Relaxed structures from a DFT study of interstitial Na at the inversion domain boundary of the type IDB* on (10-10) in AlN (P63mc)

They can include metastable forms and reference structures, such as a clean host or a free molecule. Learned potentials proposed many of the starting structures, and made any amorphous part.

A guest at one site (Al168N168Na, charge +1), relaxed in r2SCAN:
337
Lattice="9.3213 0 0 0 9.9579 0 0 0 37.7299" pbc="T T T"
N 6.212 3.046 0.836
Al 3.106 4.944 0.841
Al 6.212 4.947 0.829
Al 9.318 4.944 0.841
Al 3.105 9.92 0.846
Al 6.212 9.923 0.846
Al 9.318 9.92 0.846
N -0.001 3.042 0.861
N 3.103 3.042 0.861
N 3.103 8.022 0.858
N 6.212 8.027 0.852
N 9.32 8.022 0.858
Al 1.551 2.446 1.744
Al 4.668 2.452 1.717
Al 7.755 2.452 1.717
N 4.663 5.538 1.74
N 7.76 5.538 1.74
Al 1.551 7.427 1.738
Al 4.661 7.437 1.735
Al 7.762 7.437 1.735
N 1.551 0.549 1.762
N 4.656 0.555 1.76
N 7.767 0.555 1.76
N 1.551 5.526 1.752
N 4.701 3.062 3.513
N 7.722 3.062 3.513
Al 1.551 4.928 3.529
Al 4.682 4.961 3.518
Al 7.742 4.961 3.518
N 4.658 8.019 3.544
N 7.765 8.019 3.544
Al 1.551 9.904 3.531
Al 4.66 9.918 3.543
Al 7.763 9.918 3.543
N 1.551 3.018 3.571
N 1.551 8.014 3.553
Al 6.212 2.439 4.439
Al 3.193 2.524 4.389
Al 9.23 2.524 4.389
N 3.11 5.513 4.413
N 9.313 5.513 4.413
Al 3.109 7.399 4.413
Al 6.212 7.435 4.444
Al 9.314 7.399 4.413
N 6.212 0.545 4.454
N 3.11 0.563 4.488
N 9.314 0.563 4.488
N 6.212 5.536 4.456
Na 1.551 1.548 5.801
N 6.212 3.021 6.236
N 3.113 3.094 6.234
N 9.311 3.094 6.234
Al 3.167 5.022 6.216
Al 9.257 5.022 6.216
N 3.157 7.896 6.222
N 9.267 7.896 6.222
N 6.212 8.028 6.245
Al 6.212 4.908 6.252
Al 3.226 9.761 6.262
Al 9.198 9.761 6.262
Al 6.212 9.917 6.261
N 4.665 0.534 7.134
N 7.758 0.534 7.134
Al 4.645 2.463 7.122
Al 7.779 2.463 7.122
N 4.689 5.5 7.14
N 7.734 5.5 7.14
Al 4.696 7.394 7.136
Al 7.728 7.394 7.136
N 1.551 5.228 7.194
Al 1.551 7.955 7.213
N 1.551 9.905 7.193
Al 1.551 3.361 7.329
Al 1.551 0.628 8.946
Al 4.659 0.641 9.025
Al 7.765 0.641 9.025
N 1.551 2.546 8.969
N 4.656 2.56 8.996
N 7.767 2.56 8.996
Al 4.659 5.605 9.03
Al 7.765 5.605 9.03
Al 1.551 5.672 9.027
N 1.551 7.531 9.016
N 4.657 7.531 9.003
N 7.766 7.531 9.003
N 6.212 0.05 9.877
N 0.005 0.063 9.869
N 3.097 0.063 9.869
Al 3.115 3.132 9.895
Al 6.212 3.138 9.875
Al 9.309 3.132 9.895
N 0.006 5.025 9.877
N 3.097 5.025 9.877
N 6.212 5.026 9.885
Al 3.114 8.128 9.891
Al 6.212 8.117 9.88
Al 9.309 8.128 9.891
Al 0.002 0.646 11.681
Al 3.1 0.646 11.681
Al 6.212 0.647 11.686
N 0 2.544 11.671
N 3.102 2.544 11.671
N 6.212 2.544 11.664
Al 3.104 5.627 11.688
Al 6.212 5.627 11.69
Al 9.319 5.627 11.688
N 3.105 7.525 11.669
N 6.212 7.525 11.668
N 9.318 7.525 11.669
N 1.551 0.054 12.564
N 4.656 0.056 12.561
N 7.767 0.056 12.561
Al 1.551 3.135 12.579
Al 4.66 3.133 12.575
Al 7.763 3.133 12.575
N 1.551 5.035 12.566
N 4.657 5.033 12.565
N 7.766 5.033 12.565
Al 1.551 8.113 12.576
Al 4.66 8.113 12.576
Al 7.764 8.113 12.576
Al 1.551 0.644 14.368
Al 4.658 0.644 14.367
Al 7.766 0.644 14.367
N 1.551 2.544 14.359
N 4.658 2.543 14.357
N 7.765 2.543 14.357
Al 1.551 5.624 14.371
Al 4.658 5.624 14.37
Al 7.766 5.624 14.37
N 1.551 7.523 14.358
N 4.658 7.523 14.358
N 7.765 7.523 14.358
N 3.105 0.054 15.252
N 6.212 0.054 15.251
N 9.319 0.054 15.252
Al 3.105 3.133 15.263
Al 6.212 3.133 15.262
Al 9.319 3.133 15.263
N 3.105 5.033 15.253
N 6.212 5.033 15.253
N 9.319 5.033 15.253
Al 3.105 8.113 15.263
Al 6.212 8.113 15.262
Al 9.319 8.113 15.263
N 3.105 2.544 17.046
N 6.212 2.543 17.046
N 9.319 2.544 17.046
N 3.105 7.523 17.046
N 6.212 7.523 17.046
N 9.319 7.523 17.046
Al 3.105 0.644 17.054
Al 6.212 0.644 17.053
Al 9.319 0.644 17.054
Al 3.105 5.623 17.055
Al 6.212 5.623 17.054
Al 9.319 5.623 17.055
N 1.551 0.054 17.941
N 4.658 0.054 17.941
N 7.765 0.054 17.941
Al 1.551 3.134 17.948
Al 4.658 3.134 17.948
Al 7.765 3.134 17.948
N 1.551 5.033 17.942
N 4.658 5.033 17.941
N 7.765 5.033 17.941
Al 1.551 8.113 17.948
Al 4.658 8.113 17.948
Al 7.765 8.113 17.948
Al 1.551 0.645 19.74
Al 4.658 0.645 19.74
Al 7.765 0.645 19.74
N 1.551 2.545 19.735
N 4.658 2.545 19.735
N 7.765 2.545 19.735
Al 1.551 5.624 19.74
Al 4.658 5.624 19.74
Al 7.765 5.624 19.74
N 1.551 7.524 19.735
N 4.658 7.524 19.735
N 7.765 7.524 19.735
N 3.105 0.056 20.63
N 6.212 0.056 20.63
N 9.319 0.056 20.63
Al 3.105 3.136 20.633
Al 6.212 3.136 20.633
Al 9.319 3.136 20.633
N 3.105 5.035 20.63
N 6.212 5.035 20.63
N 9.319 5.035 20.63
Al 3.105 8.115 20.633
Al 6.212 8.115 20.633
Al 9.319 8.115 20.633
Al 3.105 0.646 22.427
Al 6.212 0.646 22.427
Al 9.319 0.646 22.427
N 3.105 2.547 22.424
N 6.212 2.547 22.424
N 9.319 2.547 22.424
Al 3.105 5.625 22.427
Al 6.212 5.625 22.427
Al 9.319 5.625 22.427
N 3.105 7.526 22.424
N 6.212 7.526 22.424
N 9.319 7.526 22.424
N 1.551 0.059 23.318
N 4.658 0.059 23.318
N 7.765 0.059 23.318
Al 1.551 3.141 23.314
Al 4.658 3.141 23.314
Al 7.765 3.141 23.314
N 1.551 5.038 23.318
N 4.658 5.038 23.318
N 7.765 5.038 23.318
Al 1.551 8.12 23.314
Al 4.658 8.12 23.314
Al 7.765 8.12 23.314
Al 1.551 0.654 25.117
Al 4.658 0.654 25.117
Al 7.765 0.654 25.117
N 1.551 2.543 25.109
N 4.658 2.543 25.11
N 7.765 2.543 25.11
Al 1.551 5.633 25.117
Al 4.658 5.633 25.117
Al 7.765 5.633 25.117
N 1.551 7.522 25.11
N 4.658 7.522 25.11
N 7.765 7.522 25.11
N 3.105 0.072 25.981
N 6.212 0.072 25.981
N 9.319 0.072 25.981
Al 3.105 3.13 25.974
Al 6.212 3.13 25.975
Al 9.319 3.13 25.974
N 3.105 5.05 25.98
N 6.212 5.05 25.981
N 9.319 5.05 25.98
Al 3.105 8.109 25.975
Al 6.212 8.109 25.975
Al 9.319 8.109 25.975
N 3.105 3.035 27.856
N 6.212 3.035 27.857
N 9.319 3.035 27.856
Al 3.105 4.955 27.857
Al 6.212 4.955 27.857
Al 9.319 4.955 27.857
N 3.105 8.014 27.857
N 6.212 8.014 27.857
N 9.319 8.014 27.857
Al 3.105 9.934 27.857
Al 6.212 9.934 27.857
Al 9.319 9.934 27.857
N 1.551 0.562 28.728
N 4.658 0.562 28.728
N 7.765 0.562 28.728
Al 1.551 2.452 28.714
Al 4.658 2.452 28.714
Al 7.765 2.452 28.714
N 1.551 5.541 28.727
N 4.658 5.541 28.728
N 7.765 5.541 28.728
Al 1.551 7.431 28.714
Al 4.658 7.431 28.714
Al 7.765 7.431 28.714
N 1.551 3.046 30.518
N 4.658 3.046 30.519
N 7.765 3.046 30.519
Al 1.551 4.942 30.516
Al 4.658 4.942 30.517
Al 7.765 4.942 30.517
N 1.551 8.025 30.519
N 4.658 8.025 30.519
N 7.765 8.025 30.519
Al 1.551 9.921 30.517
Al 4.658 9.921 30.518
Al 7.765 9.921 30.518
N 3.105 0.557 31.414
N 6.212 0.557 31.415
N 9.319 0.557 31.414
Al 3.104 2.457 31.404
Al 6.212 2.457 31.405
Al 9.319 2.457 31.404
N 3.104 5.536 31.413
N 6.212 5.536 31.413
N 9.319 5.536 31.413
Al 3.104 7.436 31.405
Al 6.212 7.436 31.405
Al 9.319 7.436 31.405
N 3.104 3.046 33.207
N 6.212 3.046 33.208
N 9.32 3.046 33.207
Al 3.104 4.945 33.197
Al 6.212 4.946 33.198
Al 9.319 4.945 33.197
N 3.104 8.025 33.208
N 6.212 8.025 33.208
N 9.319 8.025 33.208
Al 3.104 9.924 33.2
Al 6.212 9.924 33.2
Al 9.319 9.924 33.2
N 1.551 0.557 34.105
N 4.658 0.557 34.104
N 7.766 0.557 34.104
Al 1.551 2.456 34.092
Al 4.657 2.456 34.09
Al 7.767 2.456 34.09
N 1.551 5.536 34.102
N 4.657 5.536 34.1
N 7.766 5.536 34.1
Al 1.551 7.435 34.093
Al 4.658 7.436 34.092
Al 7.766 7.436 34.092
N 1.551 3.045 35.898
N 4.655 3.046 35.894
N 7.768 3.046 35.894
Al 1.551 4.945 35.884
Al 4.657 4.946 35.881
Al 7.766 4.946 35.881
N 1.551 8.024 35.898
N 4.657 8.025 35.896
N 7.767 8.025 35.896
Al 1.551 9.923 35.887
Al 4.658 9.924 35.886
Al 7.766 9.924 35.886
N 3.104 0.556 36.797
N 6.212 0.556 36.794
N 9.319 0.556 36.797
Al 3.103 2.455 36.78
Al 6.212 2.454 36.767
Al 9.32 2.455 36.78
N 3.105 5.534 36.791
N 6.212 5.537 36.783
N 9.319 5.534 36.791
Al 3.104 7.433 36.78
Al 6.212 7.436 36.776
Al 9.319 7.433 36.78

A guest at one site (Al168N168Na, charge +1), relaxed in r2SCAN:
337
Lattice="9.3213 0 0 0 9.9579 0 0 0 37.7299" pbc="T T T"
N 3.119 3.049 0.844
N 9.309 3.049 0.844
Al 3.115 4.944 0.837
Al 6.214 4.937 0.843
Al 9.313 4.944 0.837
N 3.109 8.019 0.846
N 6.214 8.021 0.847
N 9.319 8.019 0.846
Al 3.128 9.917 0.802
Al 6.214 9.919 0.842
Al 9.3 9.917 0.802
N 6.214 3.037 0.855
N 1.553 0.593 1.64
Al 4.662 2.448 1.741
Al 7.766 2.448 1.741
Al 1.553 2.492 1.702
Al 1.553 7.413 1.719
Al 4.666 7.426 1.73
Al 7.762 7.426 1.73
N 4.655 0.545 1.755
N 7.773 0.545 1.755
N 1.553 5.515 1.752
N 4.662 5.527 1.757
N 7.766 5.527 1.757
Al 1.553 0.071 3.358
N 1.553 3.01 3.538
N 4.663 3.025 3.55
N 7.764 3.025 3.55
Al 1.553 4.916 3.537
Al 4.671 4.921 3.54
Al 7.757 4.921 3.54
N 1.553 8.018 3.511
N 4.673 8.011 3.538
N 7.755 8.011 3.538
Al 4.662 9.914 3.545
Al 7.766 9.914 3.545
Al 3.113 2.445 4.443
Al 6.214 2.442 4.449
Al 9.315 2.445 4.443
Al 3.161 7.361 4.403
Al 6.214 7.42 4.44
Al 9.267 7.361 4.403
N 0.011 0.537 4.459
N 3.095 0.537 4.459
N 6.214 0.539 4.463
N 3.109 5.493 4.452
N 6.214 5.525 4.45
N 9.319 5.493 4.452
Na 1.553 9.062 5.325
N 6.214 3.063 6.241
N 6.214 8.023 6.245
N 3.113 3.026 6.251
N 9.315 3.026 6.251
Al 3.11 4.92 6.265
Al 6.214 4.944 6.253
Al 9.317 4.92 6.265
N 3.129 8.029 6.26
N 9.299 8.03 6.26
Al 6.214 9.912 6.263
Al 3.245 0.051 6.36
Al 9.183 0.051 6.36
N 1.553 0.533 7.118
Al 1.553 2.47 7.132
N 1.553 5.492 7.139
N 4.66 5.507 7.131
N 7.768 5.507 7.131
Al 4.671 7.421 7.133
Al 7.757 7.421 7.133
N 4.733 0.59 7.18
N 7.695 0.59 7.18
Al 4.683 2.511 7.153
Al 7.745 2.511 7.153
Al 1.553 7.382 7.185
Al 1.553 0.65 9.027
N 1.553 2.568 9.003
N 4.664 2.587 9.023
N 7.764 2.587 9.023
Al 1.553 5.599 9.043
Al 4.661 5.619 9.027
Al 7.767 5.619 9.027
N 1.553 7.526 9.026
N 4.663 7.541 9.001
N 7.765 7.541 9.001
Al 4.677 0.673 9.061
Al 7.751 0.673 9.061
N 3.11 0.062 9.876
N 6.214 0.061 9.907
N 9.318 0.062 9.876
Al 0.002 3.151 9.892
Al 3.105 3.151 9.892
Al 6.214 3.166 9.904
N 3.11 5.036 9.889
N 6.214 5.048 9.889
N 9.318 5.036 9.889
Al 3.113 8.125 9.884
Al 6.214 8.126 9.885
Al 9.315 8.125 9.884
Al 0.001 0.657 11.693
Al 3.106 0.657 11.693
Al 6.214 0.66 11.709
N 0.001 2.553 11.675
N 3.106 2.553 11.675
N 6.214 2.557 11.683
Al 3.108 5.64 11.695
Al 6.214 5.642 11.696
Al 9.32 5.64 11.695
N 3.109 7.537 11.672
N 6.214 7.537 11.674
N 9.319 7.537 11.672
N 1.553 0.064 12.568
N 4.657 0.066 12.574
N 7.771 0.066 12.574
Al 1.553 3.144 12.581
Al 4.659 3.145 12.583
Al 7.769 3.145 12.583
N 1.553 5.045 12.569
N 4.66 5.045 12.571
N 7.768 5.045 12.571
Al 1.553 8.122 12.577
Al 4.661 8.123 12.581
Al 7.767 8.123 12.581
Al 1.553 0.654 14.374
Al 4.659 0.655 14.377
Al 7.769 0.655 14.377
N 1.553 2.553 14.363
N 4.66 2.554 14.365
N 7.768 2.554 14.365
Al 1.553 5.634 14.374
Al 4.66 5.634 14.375
Al 7.768 5.634 14.375
N 1.553 7.533 14.361
N 4.661 7.533 14.363
N 7.768 7.533 14.363
N 0.001 0.063 15.258
N 3.106 0.063 15.258
N 6.214 0.064 15.257
Al 0 3.144 15.268
Al 3.106 3.144 15.268
Al 6.214 3.144 15.268
N 0 5.043 15.257
N 3.106 5.043 15.257
N 6.214 5.043 15.258
Al 0 8.122 15.266
Al 3.107 8.122 15.266
Al 6.214 8.122 15.267
N 0 7.531 17.05
N 3.107 7.531 17.05
Al 0 0.653 17.059
Al 3.106 0.653 17.059
Al 6.214 0.653 17.058
N 0 2.552 17.051
N 3.107 2.552 17.051
N 6.214 2.552 17.051
Al 0 5.632 17.058
Al 3.107 5.632 17.058
Al 6.214 5.632 17.058
N 6.214 7.532 17.05
N 1.553 0.063 17.945
N 4.66 0.063 17.944
N 7.768 0.063 17.944
N 1.553 5.042 17.945
N 4.66 5.042 17.944
N 7.768 5.042 17.944
Al 1.553 3.143 17.952
Al 4.66 3.143 17.952
Al 7.768 3.143 17.952
Al 1.553 8.122 17.951
Al 4.66 8.122 17.951
Al 7.768 8.122 17.951
Al 1.553 0.653 19.743
Al 4.66 0.653 19.742
Al 7.768 0.653 19.742
N 1.553 2.552 19.738
N 4.66 2.552 19.738
N 7.768 2.552 19.738
Al 1.553 5.632 19.742
Al 4.66 5.632 19.742
Al 7.768 5.632 19.742
N 1.553 7.531 19.738
N 4.66 7.531 19.737
N 7.768 7.531 19.737
N 0 0.063 20.631
N 3.107 0.063 20.631
N 6.214 0.063 20.631
Al 0 3.143 20.635
Al 3.107 3.143 20.635
Al 6.214 3.143 20.635
N 0 5.042 20.631
N 3.107 5.042 20.631
N 6.214 5.042 20.631
Al 0 8.122 20.635
Al 3.107 8.122 20.635
Al 6.214 8.122 20.635
Al 0 0.653 22.427
Al 3.107 0.653 22.427
Al 6.214 0.653 22.427
N 0 2.553 22.425
N 3.107 2.553 22.425
N 6.214 2.553 22.425
Al 0 5.632 22.427
Al 3.107 5.632 22.427
Al 6.214 5.632 22.427
N 0 7.532 22.424
N 3.107 7.532 22.424
N 6.214 7.532 22.424
N 1.553 0.065 23.318
N 4.66 0.065 23.318
N 7.768 0.065 23.318
Al 1.553 3.147 23.314
Al 4.66 3.147 23.314
Al 7.768 3.147 23.314
N 1.553 5.044 23.318
N 4.66 5.044 23.318
N 7.768 5.044 23.318
Al 1.553 8.126 23.314
Al 4.66 8.126 23.314
Al 7.768 8.126 23.314
Al 1.553 0.66 25.116
Al 4.66 0.659 25.116
Al 7.768 0.659 25.116
N 1.553 2.549 25.109
N 4.66 2.549 25.109
N 7.768 2.549 25.109
Al 1.553 5.638 25.116
Al 4.66 5.638 25.116
Al 7.768 5.638 25.116
N 1.553 7.527 25.108
N 4.66 7.527 25.108
N 7.768 7.527 25.108
N 0 0.076 25.978
N 3.107 0.076 25.978
N 6.214 0.076 25.978
Al 0 3.136 25.973
Al 3.107 3.136 25.973
Al 6.214 3.136 25.973
N 0 5.056 25.979
N 3.107 5.056 25.979
N 6.214 5.056 25.979
Al 0 8.114 25.972
Al 3.107 8.114 25.972
Al 6.214 8.114 25.972
N 0 3.04 27.854
N 3.107 3.04 27.854
N 6.214 3.04 27.854
Al 0 4.959 27.855
Al 3.107 4.959 27.855
Al 6.214 4.959 27.855
N 0 8.018 27.854
N 3.107 8.018 27.854
N 6.214 8.018 27.854
Al 0 9.938 27.854
Al 3.107 9.938 27.854
Al 6.214 9.938 27.854
N 1.553 0.567 28.724
N 4.66 0.567 28.723
N 7.768 0.567 28.723
Al 1.553 2.456 28.71
Al 4.66 2.456 28.71
Al 7.768 2.456 28.71
N 1.553 5.545 28.725
N 4.66 5.545 28.725
N 7.768 5.545 28.725
Al 1.553 7.435 28.71
Al 4.66 7.434 28.71
Al 7.768 7.434 28.71
N 1.553 3.049 30.515
N 4.66 3.049 30.515
N 7.768 3.049 30.515
Al 1.553 4.945 30.514
Al 4.66 4.945 30.513
Al 7.768 4.945 30.513
N 1.553 8.028 30.515
N 4.66 8.027 30.514
N 7.768 8.027 30.514
Al 1.553 9.924 30.512
Al 4.66 9.924 30.511
Al 7.768 9.924 30.511
N 0 0.559 31.407
N 3.107 0.559 31.407
N 6.214 0.56 31.404
Al 0 2.46 31.4
Al 3.107 2.46 31.4
Al 6.214 2.46 31.398
N 0 5.538 31.41
N 3.107 5.538 31.41
N 6.214 5.538 31.409
Al 0 7.438 31.4
Al 3.107 7.438 31.4
Al 6.214 7.438 31.398
N -0.001 3.048 33.203
N 3.107 3.048 33.203
N 6.214 3.049 33.2
Al 0 4.947 33.194
Al 3.107 4.947 33.194
Al 6.214 4.947 33.193
N 0 8.027 33.202
N 3.107 8.027 33.202
N 6.214 8.026 33.2
Al 3.108 9.926 33.19
Al 6.214 9.925 33.187
Al 9.32 9.926 33.19
N 1.553 0.558 34.091
N 4.663 0.558 34.091
N 7.765 0.558 34.091
Al 1.553 2.458 34.085
Al 4.662 2.458 34.084
Al 7.766 2.458 34.084
N 1.553 5.536 34.099
N 4.661 5.536 34.098
N 7.767 5.536 34.098
Al 1.553 7.436 34.085
Al 4.661 7.435 34.084
Al 7.767 7.435 34.084
N 1.553 3.045 35.892
N 4.664 3.046 35.888
N 7.764 3.046 35.888
Al 1.553 4.945 35.88
Al 4.662 4.945 35.879
Al 7.766 4.945 35.879
N 1.553 8.025 35.89
N 4.662 8.024 35.888
N 7.766 8.024 35.888
Al 1.553 9.925 35.87
Al 4.667 9.923 35.869
Al 7.761 9.923 35.869
N 3.115 0.557 36.766
N 6.214 0.554 36.789
N 9.313 0.557 36.766
Al 3.112 2.457 36.767
Al 6.214 2.454 36.776
Al 9.316 2.457 36.767
N 3.108 5.535 36.787
N 6.214 5.532 36.792
N 9.32 5.535 36.787
Al 3.108 7.432 36.767
Al 6.214 7.432 36.772
Al 9.32 7.432 36.767

A guest at one site (Al168N168Na, charge +1), relaxed in r2SCAN:
337
Lattice="9.3213 0 0 0 9.9579 0 0 0 37.7299" pbc="T T T"
Al 0 4.941 0.846
Al 3.107 4.941 0.846
Al 6.214 4.941 0.845
Al -0.001 9.92 0.841
Al 3.108 9.92 0.841
Al 6.214 9.919 0.837
N 0 3.042 0.853
N 3.107 3.042 0.853
N 6.214 3.043 0.852
N 0 8.02 0.854
N 3.108 8.02 0.854
N 6.214 8.02 0.852
N 1.554 0.552 1.742
N 4.664 0.552 1.742
N 7.765 0.552 1.742
Al 1.554 2.451 1.736
Al 4.662 2.452 1.735
Al 7.767 2.452 1.735
Al 1.554 7.429 1.737
Al 4.662 7.429 1.736
Al 7.767 7.429 1.736
N 1.554 5.531 1.751
N 4.661 5.531 1.751
N 7.767 5.531 1.751
N 1.554 3.04 3.541
N 4.663 3.042 3.539
N 7.765 3.042 3.539
Al 1.554 4.94 3.534
Al 4.663 4.941 3.535
Al 7.766 4.941 3.535
N 1.554 8.019 3.542
N 4.663 8.019 3.54
N 7.766 8.019 3.54
Al 1.554 9.92 3.522
Al 4.668 9.919 3.521
Al 7.761 9.919 3.521
N 6.214 0.549 4.441
N 3.115 0.553 4.415
N 9.314 0.553 4.415
Al 6.214 2.448 4.419
Al 3.11 2.451 4.415
Al 9.319 2.451 4.415
N 0 5.526 4.442
N 3.107 5.526 4.442
N 6.214 5.529 4.444
Al 3.11 7.421 4.414
Al 6.214 7.426 4.422
Al 9.319 7.421 4.414
N 3.109 3.045 6.225
N 6.214 3.045 6.227
N 9.319 3.045 6.225
Al 3.109 4.937 6.233
Al 6.214 4.936 6.233
Al 9.319 4.937 6.233
N 3.114 8.022 6.221
N 6.214 8.027 6.231
N 9.315 8.022 6.221
Al 3.134 9.906 6.182
Al 6.214 9.915 6.232
Al 9.295 9.906 6.182
N 1.554 0.524 7.006
N 4.655 0.537 7.111
N 7.773 0.537 7.111
Al 1.554 2.462 7.079
Al 4.663 2.461 7.083
Al 7.766 2.461 7.083
N 1.554 5.531 7.112
N 4.662 5.52 7.114
N 7.767 5.52 7.114
Al 1.554 7.44 7.064
Al 4.664 7.441 7.09
Al 7.765 7.441 7.09
Al 1.554 0.38 8.797
N 1.554 2.583 8.94
Al 4.662 0.645 8.986
Al 7.767 0.645 8.986
N 4.673 2.566 8.974
N 7.755 2.566 8.974
Al 1.554 5.65 8.977
Al 4.675 5.637 8.984
Al 7.754 5.637 8.984
N 4.668 7.549 8.983
N 7.761 7.549 8.983
N 1.554 7.606 8.966
Al 3.151 3.209 9.798
Al 9.278 3.209 9.798
N 0.005 0.052 9.879
N 3.103 0.052 9.879
N 6.214 0.064 9.881
Al 6.214 3.145 9.854
N 6.214 5.033 9.869
N 3.109 5.079 9.866
N 9.32 5.079 9.866
Al 3.128 8.11 9.865
Al 6.214 8.127 9.858
Al 9.3 8.11 9.865
Na 1.554 1.516 10.722
Al 6.214 0.656 11.678
N 3.13 2.546 11.668
N 6.214 2.55 11.663
N 9.298 2.546 11.668
Al 3.113 5.645 11.677
Al 6.214 5.622 11.666
Al 9.315 5.645 11.677
N 3.114 7.547 11.672
N 6.214 7.513 11.655
N 9.314 7.547 11.672
Al 3.247 0.556 11.766
Al 9.182 0.556 11.766
N 4.73 0.015 12.623
N 7.698 0.015 12.623
N 1.554 0.072 12.55
Al 4.669 3.149 12.576
Al 7.759 3.149 12.576
Al 1.554 3.191 12.628
N 4.661 5.046 12.566
N 7.768 5.046 12.566
N 1.554 5.065 12.567
Al 1.554 8.115 12.576
Al 4.685 8.073 12.59
Al 7.743 8.073 12.591
Al 4.678 0.648 14.412
Al 7.751 0.648 14.412
Al 1.554 0.651 14.377
N 4.663 2.545 14.361
N 7.766 2.545 14.361
N 1.554 2.552 14.375
Al 1.554 5.64 14.383
Al 4.663 5.62 14.38
Al 7.766 5.62 14.38
N 1.554 7.535 14.361
N 4.664 7.515 14.375
N 7.764 7.515 14.375
N 6.214 0.049 15.293
N 0 0.058 15.258
N 3.107 0.058 15.258
Al 3.112 3.137 15.279
Al 6.214 3.135 15.277
Al 9.316 3.137 15.279
N 0.002 5.035 15.259
N 3.106 5.035 15.259
N 6.214 5.03 15.263
Al 3.109 8.114 15.273
Al 6.214 8.107 15.286
Al 9.319 8.114 15.273
Al 0.001 0.644 17.07
Al 3.106 0.644 17.07
Al 6.214 0.645 17.088
N 3.108 2.543 17.056
N 6.214 2.543 17.058
N 9.32 2.543 17.056
Al 0 5.624 17.067
Al 3.107 5.624 17.067
Al 6.214 5.62 17.069
N 0 7.523 17.053
N 3.107 7.523 17.053
N 6.214 7.518 17.063
N 1.554 0.053 17.949
N 1.554 5.033 17.948
N 4.659 5.032 17.95
N 7.769 5.032 17.95
N 4.657 0.052 17.956
N 7.771 0.052 17.956
Al 1.554 3.134 17.962
Al 4.66 3.133 17.964
Al 7.768 3.133 17.964
Al 1.554 8.112 17.961
Al 4.66 8.11 17.965
Al 7.769 8.11 17.965
N 1.554 2.542 19.742
N 4.661 2.541 19.745
N 7.768 2.541 19.745
N 1.554 7.521 19.743
N 4.66 7.52 19.745
N 7.769 7.52 19.745
Al 1.554 0.642 19.754
Al 4.659 0.642 19.758
Al 7.77 0.642 19.758
Al 1.554 5.621 19.753
Al 4.66 5.621 19.754
Al 7.768 5.621 19.754
N 0.001 0.052 20.639
N 3.106 0.052 20.639
N 6.214 0.052 20.638
Al 0.001 3.132 20.647
Al 3.107 3.132 20.647
Al 6.214 3.132 20.648
N 0.001 5.031 20.637
N 3.107 5.031 20.637
N 6.214 5.031 20.637
Al 0.001 8.111 20.648
Al 3.106 8.111 20.648
Al 6.214 8.11 20.647
Al 0.001 0.641 22.441
Al 3.107 0.641 22.441
Al 6.214 0.641 22.441
N 0 2.541 22.431
N 3.107 2.541 22.431
N 6.214 2.541 22.432
Al 0 5.62 22.44
Al 3.107 5.62 22.44
Al 6.214 5.62 22.44
N 0 7.52 22.432
N 3.107 7.52 22.432
N 6.214 7.52 22.432
N 1.554 0.052 23.326
N 4.661 0.052 23.325
N 7.768 0.052 23.325
Al 1.554 3.135 23.327
Al 4.661 3.135 23.327
Al 7.768 3.135 23.327
N 1.554 5.031 23.325
N 4.661 5.031 23.324
N 7.768 5.031 23.324
Al 1.554 8.113 23.328
Al 4.661 8.113 23.327
Al 7.768 8.113 23.327
Al 1.554 0.646 25.13
Al 4.661 0.646 25.13
Al 7.768 0.646 25.13
N 1.554 2.535 25.116
N 4.661 2.535 25.116
N 7.768 2.535 25.116
Al 1.554 5.625 25.129
Al 4.661 5.625 25.129
Al 7.768 5.625 25.129
N 1.554 7.514 25.116
N 4.661 7.514 25.116
N 7.768 7.514 25.116
N 0 0.062 25.986
N 3.107 0.062 25.986
N 6.214 0.062 25.986
Al 0 3.122 25.985
Al 3.107 3.122 25.985
Al 6.214 3.122 25.985
N 0 5.041 25.986
N 3.107 5.041 25.986
N 6.214 5.041 25.986
Al 0 8.1 25.986
Al 3.107 8.1 25.986
Al 6.214 8.1 25.985
N 0 3.026 27.861
N 3.107 3.026 27.861
N 6.214 3.026 27.861
Al 0 4.946 27.867
Al 3.107 4.946 27.867
Al 6.214 4.946 27.867
N 0 8.005 27.861
N 3.107 8.005 27.861
N 6.214 8.005 27.861
Al 0 9.925 27.867
Al 3.107 9.925 27.867
Al 6.214 9.925 27.867
N 1.554 0.554 28.731
N 4.661 0.554 28.731
N 7.768 0.554 28.731
Al 1.554 2.443 28.724
Al 4.661 2.443 28.724
Al 7.768 2.443 28.724
N 1.554 5.533 28.731
N 4.661 5.533 28.731
N 7.768 5.533 28.731
Al 1.554 7.422 28.724
Al 4.661 7.422 28.724
Al 7.768 7.422 28.724
N 1.554 3.038 30.522
N 4.661 3.038 30.522
N 7.768 3.038 30.522
Al 1.554 4.935 30.526
Al 4.661 4.935 30.526
Al 7.768 4.935 30.526
N 1.554 8.017 30.522
N 4.661 8.017 30.522
N 7.768 8.017 30.522
Al 1.554 9.914 30.525
Al 4.661 9.914 30.526
Al 7.768 9.914 30.526
N 0 0.55 31.415
N 3.107 0.55 31.415
N 6.214 0.55 31.415
Al 0 2.45 31.413
Al 3.107 2.45 31.413
Al 6.214 2.45 31.413
N 0 5.529 31.416
N 3.107 5.529 31.416
N 6.214 5.529 31.416
Al 0 7.429 31.413
Al 3.107 7.429 31.413
Al 6.214 7.429 31.413
N 0 3.041 33.209
N 3.107 3.041 33.209
N 6.214 3.041 33.209
Al 0 4.94 33.206
Al 3.107 4.94 33.206
Al 6.214 4.94 33.206
N 0 8.02 33.209
N 3.107 8.02 33.209
N 6.214 8.02 33.209
Al 0 9.918 33.205
Al 3.107 9.918 33.205
Al 6.214 9.919 33.205
N 1.554 0.552 34.102
N 4.661 0.552 34.101
N 7.768 0.552 34.101
Al 1.554 2.451 34.098
Al 4.661 2.451 34.098
Al 7.768 2.451 34.098
N 1.554 5.531 34.103
N 4.661 5.531 34.103
N 7.768 5.531 34.103
Al 1.554 7.43 34.098
Al 4.661 7.43 34.098
Al 7.768 7.43 34.098
N 1.554 3.042 35.896
N 4.66 3.042 35.895
N 7.768 3.042 35.895
Al 1.554 4.941 35.89
Al 4.661 4.941 35.89
Al 7.768 4.941 35.89
N 1.554 8.021 35.896
N 4.66 8.021 35.896
N 7.768 8.021 35.896
Al 1.554 9.92 35.888
Al 4.66 9.92 35.887
Al 7.768 9.92 35.887
N 0 0.553 36.788
N 3.107 0.553 36.788
N 6.214 0.553 36.786
Al 0 2.452 36.782
Al 3.107 2.452 36.782
Al 6.214 2.452 36.781
N 0 5.531 36.792
N 3.107 5.531 36.792
N 6.214 5.531 36.791
Al 0 7.43 36.783
Al 3.107 7.43 36.783
Al 6.214 7.43 36.781
